Relaxed crystal structures

AgPbCuHgTe4 (I-4), relaxed in r2SCAN+rVV10:
{"group": "I-4", "cell": {"a": 6.429, "c": 12.489}, "sites": [["Ag", "2a", 0, 0, 0], ["Cu", "2b", 0, 0, 0.5], ["Hg", "2c", 0, 0.5, 0.25], ["Pb", "2d", 0, 0.5, 0.75], ["Te", "8g", 0.2413, 0.2311, 0.6096]]}

AgCuCdSnTe4 (I-4), relaxed in r2SCAN+rVV10:
{"group": "I-4", "cell": {"a": 6.353, "c": 12.459}, "sites": [["Ag", "2a", 0, 0, 0], ["Cu", "2b", 0, 0, 0.5], ["Cd", "2c", 0, 0.5, 0.25], ["Sn", "2d", 0, 0.5, 0.75], ["Te", "8g", 0.2331, 0.2396, 0.6141]]}

CuHgAuSnTe4 (I-4), relaxed in r2SCAN+rVV10:
{"group": "I-4", "cell": {"a": 6.33, "c": 12.43}, "sites": [["Au", "2a", 0, 0, 0], ["Cu", "2b", 0, 0, 0.5], ["Hg", "2c", 0, 0.5, 0.25], ["Sn", "2d", 0, 0.5, 0.75], ["Te", "8g", 0.2365, 0.2411, 0.6118]]}

AgCuMgSnTe4 (I-4), relaxed in r2SCAN+rVV10:
{"group": "I-4", "cell": {"a": 6.333, "c": 12.451}, "sites": [["Ag", "2a", 0, 0, 0], ["Cu", "2b", 0, 0, 0.5], ["Mg", "2c", 0, 0.5, 0.25], ["Sn", "2d", 0, 0.5, 0.75], ["Te", "8g", 0.2352, 0.2374, 0.6156]]}
